Relaxed structures from a DFT study of Ga on Si's site at the Si core of the basal 30° Shockley partial in SiC (P63mc)

They can include metastable forms and reference structures, such as a clean host or a free molecule. Learned potentials proposed many of the starting structures, and made any amorphous part.

The defect in the perfect supercell (C448GaSi447, charge -1), relaxed in r2SCAN:
896
Lattice="18.6574 -20.1532 -1.5388 18.6574 20.1532 1.5388 0 0 12.3107" pbc="T T T"
Si 18.663 -20.142 -1.53
Si 17.771 -17.632 0
C 17.768 -15.734 0
Si 15.993 -15.116 0
Si 21.323 -15.116 0
C 15.991 -13.226 0
C 21.323 -13.225 0
Si 14.215 -12.597 0
Si 19.546 -12.596 0
Si 24.876 -12.597 0
C 14.215 -10.701 0
C 19.546 -10.7 0
C 24.876 -10.701 0
Si 10.661 -10.078 0
Si 15.992 -10.078 0
Si 21.323 -10.078 0
Si 26.653 -10.078 0
C 10.662 -8.19 0
C 15.992 -8.189 0
C 21.323 -8.188 0
C 26.653 -8.189 0
Si 7.108 -7.558 0
Si 12.438 -7.558 0
Si 17.769 -7.558 0
Si 23.1 -7.558 0
Si 28.431 -7.558 0
C 7.113 -5.666 -0.001
C 12.44 -5.664 0
C 17.769 -5.663 0
C 23.099 -5.663 0
C 28.429 -5.664 0
Si 5.333 -5.039 0.001
Si 10.662 -5.04 0
Si 15.992 -5.04 0
Si 21.323 -5.04 0
Si 26.654 -5.04 0
Si 31.986 -5.039 0
C 5.352 -3.152 -0.01
C 10.665 -3.151 0
C 15.993 -3.151 0
C 21.323 -3.151 0
C 26.652 -3.151 0
C 31.981 -3.151 0
Si 3.564 -2.529 0.01
Si 8.886 -2.521 -0.001
Si 14.216 -2.52 0
Si 19.546 -2.52 0
Si 24.877 -2.52 0
Si 30.208 -2.521 0.001
C 3.555 -0.626 0.002
C 8.886 -0.625 0
C 14.216 -0.625 0
C 19.546 -0.625 0
C 24.876 -0.625 0
C 30.206 -0.625 0
C 35.539 -0.626 -0.001
Si 5.325 -0.005 0.001
Si 10.66 -0.002 0
Si 15.992 -0.001 0
Si 21.323 -0.001 0
Si 26.654 -0.002 0
Si 31.987 -0.004 0.001
Si 18.663 -20.142 1.53
C 18.651 -18.246 1.548
Si 20.433 -17.633 1.538
C 15.104 -15.739 1.539
C 20.434 -15.734 1.539
Si 18.657 -15.116 1.54
C 13.326 -13.227 1.539
C 18.657 -13.225 1.539
C 23.989 -13.225 1.54
Si 16.88 -12.596 1.539
Si 22.211 -12.596 1.539
C 11.55 -10.702 1.539
C 16.88 -10.7 1.539
C 22.211 -10.7 1.539
Si 13.326 -10.078 1.539
Si 18.657 -10.078 1.539
Si 23.988 -10.078 1.539
C 7.997 -8.191 1.539
C 13.327 -8.189 1.539
C 18.657 -8.188 1.539
C 23.988 -8.189 1.539
C 29.318 -8.19 1.539
Si 9.773 -7.558 1.539
Si 15.104 -7.558 1.539
Si 20.434 -7.558 1.539
Si 25.765 -7.558 1.539
C 9.776 -5.664 1.539
C 15.105 -5.663 1.539
C 20.434 -5.663 1.539
C 25.764 -5.663 1.539
C 31.094 -5.664 1.539
Si 7.997 -5.04 1.539
Si 13.327 -5.04 1.539
Si 18.658 -5.04 1.539
Si 23.988 -5.04 1.539
Si 29.32 -5.04 1.539
C 8.003 -3.152 1.539
C 13.328 -3.151 1.539
C 18.658 -3.151 1.539
C 23.987 -3.151 1.539
C 29.316 -3.151 1.539
Si 6.221 -2.523 1.539
Si 11.55 -2.52 1.539
Si 16.881 -2.52 1.539
Si 22.211 -2.52 1.539
Si 27.542 -2.52 1.539
Si 32.879 -2.521 1.539
C 6.221 -0.626 1.539
C 11.551 -0.625 1.539
C 16.881 -0.625 1.539
C 22.211 -0.625 1.539
C 27.541 -0.625 1.539
C 32.872 -0.625 1.539
C 0.889 -0.513 1.539
Si 2.655 0.011 1.539
Si 7.994 -0.003 1.539
Si 13.326 -0.002 1.539
Si 18.657 -0.001 1.539
Si 23.988 -0.001 1.539
Si 29.32 -0.002 1.539
Si 34.657 -0.009 1.539
C 2.676 1.907 1.539
C 7.997 1.887 1.539
C 13.327 1.887 1.539
C 18.658 1.887 1.539
C 23.988 1.887 1.539
C 29.319 1.887 1.539
C 34.65 1.887 1.539
Si 4.444 2.524 1.539
Si 9.772 2.517 1.539
Si 15.103 2.518 1.539
Si 20.434 2.519 1.539
Si 25.765 2.518 1.539
Si 31.098 2.517 1.539
C 4.446 4.42 1.539
C 9.773 4.413 1.539
C 15.104 4.412 1.539
C 20.434 4.413 1.539
C 25.765 4.413 1.539
C 31.096 4.413 1.539
Si 7.995 5.036 1.539
Si 13.326 5.037 1.539
Si 18.657 5.038 1.539
Si 23.988 5.037 1.539
Si 29.32 5.036 1.539
C 7.996 6.926 1.539
C 13.326 6.925 1.539
C 18.657 6.925 1.539
C 23.988 6.925 1.539
C 29.319 6.925 1.539
Si 11.55 7.557 1.539
Si 16.881 7.558 1.539
Si 22.211 7.558 1.539
Si 27.542 7.556 1.539
C 16.88 9.45 1.539
C 11.549 9.451 1.539
C 22.212 9.45 1.539
C 27.542 9.451 1.539
Si 13.327 10.076 1.539
Si 18.658 10.079 1.539
Si 23.988 10.075 1.538
C 13.326 11.963 1.539
C 18.657 11.962 1.538
C 23.991 11.959 1.537
Si 15.105 12.596 1.539
Si 20.434 12.603 1.54
C 15.102 14.489 1.539
C 20.433 14.491 1.54
Si 18.649 15.122 1.527
C 18.605 16.967 1.451
Si 16.884 17.624 1.525
Si 17.768 -17.629 3.08
C 17.766 -15.733 3.081
Si 15.992 -15.116 3.079
Si 21.322 -15.117 3.077
C 15.991 -13.225 3.078
C 21.323 -13.226 3.078
Si 14.215 -12.597 3.078
Si 19.546 -12.596 3.078
Si 24.876 -12.597 3.078
C 14.215 -10.701 3.078
C 19.546 -10.7 3.078
C 24.877 -10.701 3.078
Si 10.661 -10.078 3.078
Si 15.992 -10.078 3.078
Si 21.323 -10.078 3.078
Si 26.653 -10.078 3.078
C 10.662 -8.19 3.078
C 15.992 -8.189 3.078
C 21.323 -8.188 3.078
C 26.653 -8.189 3.078
Si 7.108 -7.558 3.078
Si 12.438 -7.558 3.078
Si 17.769 -7.558 3.078
Si 23.1 -7.558 3.078
Si 28.431 -7.558 3.078
C 7.113 -5.666 3.079
C 12.44 -5.664 3.078
C 17.769 -5.663 3.078
C 23.099 -5.663 3.078
C 28.429 -5.664 3.078
Si 5.333 -5.039 3.076
Si 10.662 -5.04 3.078
Si 15.992 -5.04 3.078
Si 21.323 -5.039 3.078
Si 26.654 -5.04 3.078
Si 31.986 -5.039 3.078
C 5.352 -3.152 3.088
C 10.665 -3.151 3.078
C 15.993 -3.151 3.078
C 21.323 -3.151 3.078
C 26.652 -3.151 3.078
C 31.981 -3.151 3.078
Si 3.564 -2.529 3.067
Si 8.886 -2.521 3.078
Si 14.216 -2.52 3.078
Si 19.546 -2.52 3.078
Si 24.877 -2.52 3.078
Si 30.208 -2.521 3.077
C 3.555 -0.626 3.075
C 8.886 -0.625 3.078
C 14.216 -0.625 3.078
C 19.546 -0.625 3.078
C 24.876 -0.625 3.078
C 30.206 -0.625 3.078
C 35.539 -0.626 3.079
Si 5.325 -0.005 3.077
Si 10.66 -0.002 3.078
Si 15.992 -0.001 3.078
Si 21.323 -0.001 3.078
Si 26.654 -0.002 3.078
Si 31.987 -0.004 3.077
C 5.333 1.889 3.078
C 10.662 1.887 3.078
C 15.992 1.887 3.078
C 21.323 1.887 3.078
C 26.653 1.887 3.078
C 31.984 1.887 3.078
Si 7.106 2.517 3.078
Si 12.438 2.518 3.078
Si 17.769 2.519 3.078
Si 23.1 2.519 3.078
Si 28.431 2.518 3.078
Si 33.764 2.516 3.077
C 7.109 4.414 3.078
C 12.438 4.413 3.078
C 17.769 4.413 3.078
C 23.1 4.413 3.078
C 28.43 4.413 3.078
Si 5.331 5.038 3.078
Si 10.661 5.036 3.078
Si 15.992 5.037 3.078
Si 21.323 5.038 3.078
Si 26.654 5.037 3.078
Si 31.985 5.036 3.078
C 10.661 6.925 3.078
C 15.992 6.925 3.078
C 21.323 6.925 3.078
C 26.654 6.925 3.078
Si 8.884 7.556 3.078
Si 14.215 7.557 3.078
Si 19.546 7.558 3.078
Si 24.877 7.557 3.078
Si 30.207 7.556 3.078
C 24.877 9.45 3.078
C 8.884 9.451 3.078
C 14.215 9.45 3.078
C 19.546 9.45 3.078
Si 10.662 10.075 3.078
Si 15.993 10.077 3.078
Si 21.322 10.079 3.078
Si 26.653 10.075 3.078
C 15.992 11.963 3.078
C 21.324 11.963 3.078
Si 12.439 12.596 3.078
Si 17.77 12.602 3.078
Si 23.104 12.592 3.078
C 17.769 14.49 3.078
C 23.114 14.473 3.078
Si 15.997 15.118 3.078
Si 21.337 15.122 3.078
C 15.992 17.003 3.078
C 21.428 16.967 3.078
Ga 19.546 17.637 3.078
C 18.656 -18.264 4.617
Si 20.433 -17.638 4.615
C 15.102 -15.739 4.617
C 20.434 -15.739 4.616
Si 18.657 -15.116 4.617
C 13.326 -13.227 4.617
C 18.658 -13.225 4.617
C 23.988 -13.227 4.617
Si 16.881 -12.597 4.617
Si 22.211 -12.597 4.617
C 11.55 -10.702 4.617
C 16.881 -10.701 4.617
C 22.211 -10.701 4.617
Si 13.327 -10.078 4.617
Si 18.657 -10.078 4.617
Si 23.988 -10.078 4.617
C 7.997 -8.19 4.617
C 13.327 -8.189 4.617
C 18.658 -8.188 4.617
C 23.988 -8.189 4.617
C 29.318 -8.19 4.617
Si 9.773 -7.558 4.617
Si 15.104 -7.558 4.617
Si 20.434 -7.558 4.617
Si 25.765 -7.558 4.617
C 9.776 -5.664 4.617
C 15.105 -5.663 4.617
C 20.434 -5.663 4.617
C 25.764 -5.663 4.616
C 31.093 -5.664 4.616
Si 7.997 -5.039 4.617
Si 13.327 -5.04 4.617
Si 18.658 -5.04 4.617
Si 23.988 -5.04 4.616
Si 29.319 -5.04 4.616
C 8.005 -3.151 4.62
C 13.329 -3.151 4.617
C 18.658 -3.151 4.617
C 23.987 -3.151 4.616
C 29.316 -3.151 4.616
Si 6.225 -2.521 4.619
Si 11.551 -2.52 4.617
Si 16.881 -2.52 4.617
Si 22.211 -2.52 4.616
Si 27.542 -2.52 4.616
Si 32.867 -2.522 4.621
C 0.886 -0.625 4.615
C 6.221 -0.625 4.617
C 11.551 -0.625 4.617
C 16.881 -0.625 4.617
C 22.211 -0.625 4.617
C 27.541 -0.625 4.617
C 32.87 -0.625 4.617
Si 2.662 -0.009 4.611
Si 7.995 -0.003 4.617
Si 13.326 -0.002 4.617
Si 18.657 -0.001 4.617
Si 23.988 -0.001 4.616
Si 29.32 -0.002 4.616
Si 34.654 -0.005 4.614
C 2.665 1.887 4.616
C 7.997 1.887 4.617
C 13.327 1.887 4.617
C 18.658 1.887 4.617
C 23.988 1.887 4.617
C 29.318 1.887 4.617
C 34.648 1.889 4.618
Si 4.44 2.516 4.615
Si 9.772 2.518 4.617
Si 15.103 2.518 4.617
Si 20.434 2.519 4.617
Si 25.765 2.518 4.617
Si 31.097 2.517 4.616
C 4.442 4.414 4.616
C 9.773 4.413 4.617
C 15.104 4.412 4.617
C 20.434 4.413 4.617
C 25.765 4.413 4.617
C 31.095 4.413 4.617
Si 7.995 5.036 4.617
Si 13.326 5.037 4.617
Si 18.657 5.038 4.617
Si 23.988 5.037 4.617
Si 29.32 5.036 4.617
C 7.996 6.926 4.617
C 13.326 6.925 4.617
C 18.657 6.925 4.617
C 23.988 6.925 4.617
C 29.319 6.925 4.617
Si 11.55 7.557 4.617
Si 16.881 7.558 4.617
Si 22.211 7.558 4.617
Si 27.542 7.556 4.617
C 16.88 9.45 4.617
C 11.549 9.451 4.617
C 22.211 9.45 4.617
C 27.542 9.451 4.617
Si 13.327 10.076 4.617
Si 18.658 10.078 4.616
Si 23.988 10.075 4.617
C 13.326 11.963 4.617
C 18.657 11.962 4.617
C 23.991 11.959 4.618
Si 15.105 12.596 4.617
Si 20.434 12.603 4.615
C 15.102 14.489 4.617
C 20.434 14.491 4.615
Si 18.649 15.122 4.629
Si 16.884 17.624 4.63
C 18.605 16.967 4.704
Si 17.77 -17.637 6.155
C 17.768 -15.739 6.155
Si 15.992 -15.118 6.155
Si 21.321 -15.118 6.155
C 15.992 -13.227 6.155
C 21.323 -13.227 6.155
Si 14.215 -12.597 6.155
Si 19.546 -12.596 6.155
Si 24.876 -12.597 6.155
C 14.215 -10.701 6.155
C 19.546 -10.7 6.155
C 24.876 -10.702 6.155
Si 10.661 -10.078 6.156
Si 15.992 -10.078 6.155
Si 21.323 -10.078 6.155
Si 26.653 -10.078 6.155
C 10.662 -8.19 6.156
C 15.992 -8.189 6.155
C 21.323 -8.188 6.155
C 26.653 -8.19 6.155
Si 7.107 -7.557 6.155
Si 12.438 -7.558 6.156
Si 17.769 -7.558 6.155
Si 23.1 -7.558 6.155
Si 28.43 -7.558 6.155
C 7.109 -5.664 6.156
C 12.44 -5.664 6.156
C 17.77 -5.663 6.155
C 23.099 -5.663 6.155
C 28.428 -5.664 6.155
Si 5.329 -5.038 6.154
Si 10.662 -5.04 6.156
Si 15.993 -5.04 6.155
Si 21.323 -5.04 6.155
Si 26.653 -5.04 6.155
Si 31.982 -5.04 6.156
C 5.333 -3.151 6.156
C 10.666 -3.151 6.157
C 15.993 -3.151 6.155
C 21.323 -3.151 6.155
C 26.651 -3.151 6.155
C 31.974 -3.152 6.158
Si 3.55 -2.522 6.151
Si 8.887 -2.52 6.157
Si 14.216 -2.52 6.155
Si 19.546 -2.52 6.155
Si 24.876 -2.52 6.155
Si 30.204 -2.521 6.157
C 3.554 -0.625 6.155
C 8.886 -0.625 6.156
C 14.216 -0.625 6.155
C 19.546 -0.625 6.155
C 24.875 -0.625 6.155
C 30.205 -0.625 6.156
C 35.536 -0.626 6.156
Si 0.002 -0.005 6.151
Si 5.328 -0.004 6.155
Si 10.661 -0.002 6.156
Si 15.992 -0.001 6.155
Si 21.323 -0.001 6.155
Si 26.653 -0.001 6.155
Si 31.985 -0.003 6.155
C 5.33 1.887 6.155
C 10.662 1.887 6.156
C 15.992 1.887 6.155
C 21.323 1.887 6.155
C 26.653 1.887 6.155
C 31.983 1.887 6.156
Si 7.106 2.517 6.155
Si 12.438 2.518 6.155
Si 17.769 2.519 6.155
Si 23.1 2.519 6.155
Si 28.431 2.518 6.155
Si 33.762 2.517 6.155
C 7.108 4.413 6.155
C 12.438 4.413 6.155
C 17.769 4.413 6.155
C 23.1 4.413 6.155
C 28.43 4.413 6.155
Si 5.329 5.035 6.155
Si 10.661 5.036 6.155
Si 15.992 5.037 6.155
Si 21.323 5.038 6.155
Si 26.654 5.037 6.155
Si 31.984 5.036 6.156
C 10.661 6.925 6.155
C 15.992 6.924 6.155
C 21.323 6.925 6.155
C 26.653 6.925 6.155
Si 8.884 7.556 6.155
Si 14.215 7.556 6.155
Si 19.546 7.558 6.155
Si 24.877 7.557 6.156
Si 30.207 7.556 6.155
C 14.214 9.449 6.155
C 19.546 9.45 6.155
C 24.877 9.45 6.156
C 8.884 9.451 6.155
Si 10.661 10.075 6.155
Si 15.991 10.075 6.155
Si 21.322 10.078 6.155
Si 26.653 10.075 6.156
C 15.989 11.959 6.156
C 21.323 11.963 6.155
Si 12.439 12.595 6.155
Si 17.767 12.592 6.159
Si 23.098 12.597 6.154
C 17.761 14.473 6.165
C 23.101 14.489 6.155
Si 15.992 15.114 6.158
Si 21.319 15.118 6.151
C 15.972 17.001 6.165
C 21.323 17.004 6.153
Si 19.531 17.624 6.156
C 18.656 -18.264 7.694
Si 20.433 -17.638 7.696
C 15.102 -15.739 7.694
C 20.434 -15.739 7.694
Si 18.657 -15.116 7.693
C 13.326 -13.227 7.694
C 18.658 -13.225 7.694
C 23.988 -13.227 7.694
Si 16.881 -12.597 7.694
Si 22.211 -12.597 7.694
C 11.55 -10.702 7.694
C 16.881 -10.701 7.694
C 22.211 -10.701 7.694
Si 13.327 -10.078 7.694
Si 18.658 -10.078 7.694
Si 23.988 -10.078 7.694
C 7.997 -8.19 7.694
C 13.328 -8.189 7.694
C 18.658 -8.188 7.694
C 23.988 -8.189 7.694
C 29.317 -8.19 7.694
Si 9.772 -7.558 7.694
Si 15.104 -7.558 7.694
Si 20.434 -7.558 7.694
Si 25.765 -7.558 7.694
C 9.774 -5.664 7.694
C 15.105 -5.663 7.694
C 20.434 -5.663 7.694
C 25.764 -5.663 7.694
C 31.091 -5.665 7.694
Si 7.995 -5.039 7.694
Si 13.328 -5.04 7.694
Si 18.658 -5.04 7.694
Si 23.988 -5.039 7.694
Si 29.317 -5.04 7.694
C 7.998 -3.151 7.694
C 13.329 -3.151 7.694
C 18.658 -3.151 7.694
C 23.987 -3.151 7.694
C 29.312 -3.151 7.694
Si 6.217 -2.521 7.694
Si 11.552 -2.52 7.694
Si 16.881 -2.52 7.694
Si 22.211 -2.52 7.694
Si 27.54 -2.52 7.694
Si 32.87 -2.522 7.694
C 0.888 -0.624 7.694
C 6.22 -0.625 7.694
C 11.552 -0.625 7.694
C 16.881 -0.625 7.694
C 22.211 -0.625 7.694
C 27.54 -0.625 7.694
C 32.871 -0.626 7.694
Si 2.664 -0.005 7.694
Si 7.995 -0.003 7.694
Si 13.327 -0.001 7.694
Si 18.657 -0.001 7.694
Si 23.988 -0.001 7.694
Si 29.319 -0.002 7.694
Si 34.651 -0.004 7.694
C 2.665 1.887 7.694
C 7.996 1.887 7.694
C 13.327 1.887 7.694
C 18.658 1.887 7.694
C 23.988 1.887 7.694
C 29.318 1.887 7.694
C 34.648 1.887 7.694
Si 4.44 2.516 7.694
Si 9.772 2.517 7.694
Si 15.103 2.518 7.694
Si 20.434 2.519 7.694
Si 25.765 2.518 7.694
Si 31.096 2.517 7.694
C 4.442 4.413 7.694
C 9.773 4.413 7.694
C 15.104 4.412 7.694
C 20.434 4.413 7.694
C 25.765 4.413 7.694
C 31.095 4.413 7.694
Si 7.995 5.036 7.694
Si 13.326 5.037 7.694
Si 18.657 5.037 7.694
Si 23.988 5.037 7.694
Si 29.319 5.036 7.694
C 7.996 6.925 7.694
C 13.326 6.924 7.694
C 18.657 6.924 7.694
C 23.988 6.925 7.694
C 29.319 6.925 7.694
Si 11.55 7.556 7.694
Si 16.881 7.557 7.694
Si 22.211 7.558 7.694
Si 27.542 7.557 7.694
C 16.88 9.449 7.694
C 11.549 9.45 7.694
C 22.211 9.451 7.694
C 27.542 9.451 7.694
Si 13.327 10.075 7.694
Si 18.658 10.075 7.695
Si 23.988 10.077 7.694
C 13.325 11.962 7.694
C 18.658 11.958 7.696
C 23.988 11.964 7.694
Si 15.103 12.594 7.694
Si 20.433 12.597 7.694
C 15.098 14.486 7.696
C 20.433 14.489 7.694
Si 18.653 15.114 7.694
C 18.655 17.001 7.708
Si 16.879 17.629 7.695
Si 17.768 -17.629 9.231
C 17.767 -15.733 9.23
Si 15.992 -15.116 9.232
Si 21.322 -15.117 9.233
C 15.991 -13.225 9.233
C 21.323 -13.226 9.232
Si 14.215 -12.597 9.233
Si 19.546 -12.596 9.233
Si 24.876 -12.597 9.233
C 14.215 -10.701 9.233
C 19.546 -10.7 9.233
C 24.876 -10.701 9.233
Si 10.661 -10.078 9.233
Si 15.992 -10.078 9.233
Si 21.323 -10.078 9.233
Si 26.653 -10.078 9.233
C 10.662 -8.19 9.233
C 15.992 -8.189 9.233
C 21.323 -8.188 9.233
C 26.653 -8.189 9.233
Si 7.107 -7.557 9.233
Si 12.438 -7.558 9.233
Si 17.769 -7.558 9.233
Si 23.1 -7.558 9.233
Si 28.43 -7.558 9.233
C 7.109 -5.664 9.233
C 12.44 -5.664 9.233
C 17.77 -5.663 9.233
C 23.099 -5.663 9.233
C 28.428 -5.664 9.233
Si 5.329 -5.038 9.234
Si 10.662 -5.04 9.233
Si 15.993 -5.04 9.233
Si 21.323 -5.04 9.233
Si 26.653 -5.04 9.233
Si 31.982 -5.04 9.232
C 5.333 -3.151 9.233
C 10.666 -3.151 9.232
C 15.993 -3.151 9.233
C 21.323 -3.151 9.233
C 26.651 -3.151 9.233
C 31.974 -3.152 9.23
Si 3.55 -2.522 9.238
Si 8.887 -2.52 9.232
Si 14.216 -2.52 9.233
Si 19.546 -2.52 9.233
Si 24.876 -2.52 9.233
Si 30.204 -2.521 9.232
C 3.554 -0.625 9.233
C 8.886 -0.625 9.233
C 14.216 -0.625 9.233
C 19.546 -0.625 9.233
C 24.875 -0.625 9.233
C 30.205 -0.625 9.233
C 35.536 -0.626 9.233
Si 0.002 -0.005 9.237
Si 5.328 -0.004 9.234
Si 10.661 -0.002 9.233
Si 15.992 -0.001 9.233
Si 21.323 -0.001 9.233
Si 26.653 -0.001 9.233
Si 31.985 -0.003 9.233
C 5.33 1.887 9.233
C 10.662 1.887 9.233
C 15.992 1.887 9.233
C 21.323 1.887 9.233
C 26.653 1.887 9.233
C 31.983 1.887 9.233
Si 7.106 2.517 9.233
Si 12.438 2.518 9.233
Si 17.769 2.519 9.233
Si 23.1 2.519 9.233
Si 28.431 2.518 9.233
Si 33.762 2.517 9.233
C 7.108 4.413 9.233
C 12.438 4.413 9.233
C 17.769 4.412 9.233
C 23.1 4.412 9.233
C 28.43 4.413 9.233
Si 5.329 5.035 9.233
Si 10.661 5.036 9.233
Si 15.992 5.037 9.233
Si 21.323 5.037 9.233
Si 26.654 5.037 9.233
Si 31.984 5.036 9.233
C 10.661 6.925 9.233
C 15.992 6.924 9.233
C 21.323 6.924 9.233
C 26.653 6.925 9.233
Si 8.884 7.556 9.233
Si 14.215 7.556 9.233
Si 19.546 7.557 9.233
Si 24.876 7.557 9.233
Si 30.207 7.556 9.233
C 14.214 9.45 9.233
C 19.547 9.448 9.233
C 8.884 9.451 9.233
C 24.877 9.451 9.233
Si 10.661 10.075 9.233
Si 15.992 10.075 9.233
Si 21.323 10.077 9.233
Si 26.653 10.076 9.233
C 15.991 11.961 9.233
C 21.323 11.963 9.233
Si 12.438 12.595 9.233
Si 17.769 12.594 9.233
Si 23.098 12.597 9.233
C 17.766 14.485 9.233
C 23.1 14.49 9.233
Si 15.99 15.112 9.233
Si 21.319 15.116 9.233
C 15.986 17 9.233
C 21.324 17.003 9.233
Si 19.542 17.631 9.233
C 18.651 -18.246 10.762
Si 20.433 -17.633 10.773
C 15.104 -15.739 10.772
C 20.435 -15.734 10.771
Si 18.657 -15.116 10.771
C 13.326 -13.227 10.772
C 18.657 -13.225 10.772
C 23.989 -13.225 10.771
Si 16.88 -12.596 10.772
Si 22.211 -12.596 10.772
C 11.55 -10.702 10.772
C 16.88 -10.7 10.772
C 22.211 -10.7 10.772
Si 13.326 -10.078 10.772
Si 18.657 -10.078 10.772
Si 23.988 -10.078 10.772
C 7.997 -8.19 10.771
C 13.327 -8.189 10.772
C 18.658 -8.188 10.772
C 23.988 -8.189 10.772
C 29.318 -8.19 10.772
Si 9.773 -7.558 10.772
Si 15.104 -7.558 10.772
Si 20.434 -7.558 10.772
Si 25.765 -7.558 10.772
C 9.776 -5.664 10.771
C 15.105 -5.663 10.772
C 20.434 -5.663 10.772
C 25.764 -5.663 10.772
C 31.093 -5.664 10.772
Si 7.997 -5.039 10.771
Si 13.327 -5.04 10.772
Si 18.658 -5.04 10.772
Si 23.988 -5.04 10.772
Si 29.319 -5.04 10.772
C 8.005 -3.151 10.768
C 13.329 -3.151 10.772
C 18.658 -3.151 10.772
C 23.987 -3.151 10.772
C 29.316 -3.151 10.772
Si 6.225 -2.521 10.77
Si 11.551 -2.52 10.772
Si 16.881 -2.52 10.772
Si 22.211 -2.52 10.772
Si 27.542 -2.52 10.772
Si 32.867 -2.522 10.767
C 0.886 -0.625 10.773
C 6.221 -0.625 10.771
C 11.551 -0.625 10.772
C 16.881 -0.625 10.772
C 22.211 -0.625 10.772
C 27.541 -0.625 10.772
C 32.87 -0.625 10.771
Si 2.662 -0.009 10.777
Si 7.995 -0.003 10.772
Si 13.326 -0.002 10.772
Si 18.657 -0.001 10.772
Si 23.988 -0.001 10.772
Si 29.32 -0.002 10.772
Si 34.654 -0.005 10.775
C 2.665 1.887 10.773
C 7.997 1.887 10.772
C 13.327 1.887 10.772
C 18.658 1.887 10.772
C 23.988 1.887 10.772
C 29.318 1.887 10.772
C 34.648 1.889 10.771
Si 4.44 2.516 10.773
Si 9.772 2.518 10.772
Si 15.103 2.518 10.772
Si 20.434 2.519 10.772
Si 25.765 2.518 10.772
Si 31.097 2.517 10.772
C 4.442 4.414 10.772
C 9.773 4.413 10.772
C 15.104 4.412 10.772
C 20.434 4.413 10.772
C 25.765 4.413 10.772
C 31.095 4.413 10.772
Si 7.995 5.036 10.772
Si 13.326 5.037 10.772
Si 18.657 5.037 10.772
Si 23.988 5.037 10.772
Si 29.32 5.036 10.772
C 7.996 6.926 10.772
C 13.326 6.924 10.772
C 18.657 6.924 10.772
C 23.988 6.925 10.772
C 29.319 6.925 10.772
Si 11.55 7.556 10.772
Si 16.881 7.557 10.772
Si 22.211 7.558 10.772
Si 27.542 7.557 10.772
C 16.88 9.449 10.772
C 11.549 9.45 10.772
C 22.211 9.451 10.772
C 27.542 9.451 10.772
Si 13.326 10.075 10.772
Si 18.658 10.075 10.771
Si 23.988 10.077 10.772
C 13.325 11.962 10.772
C 18.658 11.958 10.77
C 23.988 11.964 10.772
Si 15.103 12.594 10.772
Si 20.433 12.597 10.773
C 15.098 14.487 10.77
C 20.433 14.489 10.772
Si 18.653 15.114 10.772
C 18.655 17.001 10.758
Si 16.879 17.629 10.771
C 5.333 1.889 12.311
C 10.662 1.887 12.311
C 15.992 1.887 12.311
C 21.323 1.887 12.311
C 26.653 1.887 12.311
C 31.984 1.887 12.311
Si 7.106 2.517 12.31
Si 12.438 2.518 12.311
Si 17.769 2.519 12.311
Si 23.1 2.519 12.311
Si 28.431 2.518 12.311
Si 33.764 2.516 12.311
C 7.109 4.414 12.31
C 12.438 4.413 12.311
C 17.769 4.412 12.311
C 23.1 4.413 12.311
C 28.43 4.413 12.311
Si 5.331 5.038 12.31
Si 10.661 5.036 12.311
Si 15.992 5.037 12.311
Si 21.323 5.038 12.311
Si 26.654 5.037 12.311
Si 31.985 5.036 12.311
C 10.661 6.925 12.311
C 15.992 6.924 12.311
C 21.323 6.925 12.311
C 26.654 6.925 12.311
Si 8.884 7.556 12.311
Si 14.215 7.556 12.311
Si 19.546 7.558 12.311
Si 24.877 7.557 12.31
Si 30.207 7.556 12.311
C 14.214 9.449 12.311
C 19.546 9.45 12.311
C 24.877 9.45 12.31
C 8.884 9.451 12.311
Si 10.661 10.075 12.311
Si 15.991 10.075 12.311
Si 21.322 10.078 12.311
Si 26.653 10.075 12.31
C 15.989 11.959 12.31
C 21.323 11.963 12.311
Si 12.439 12.595 12.311
Si 17.767 12.592 12.307
Si 23.098 12.597 12.312
C 17.761 14.473 12.301
C 23.101 14.489 12.311
Si 15.992 15.114 12.308
Si 21.319 15.118 12.315
C 15.972 17.001 12.3
C 21.322 17.004 12.313
Si 19.531 17.624 12.31
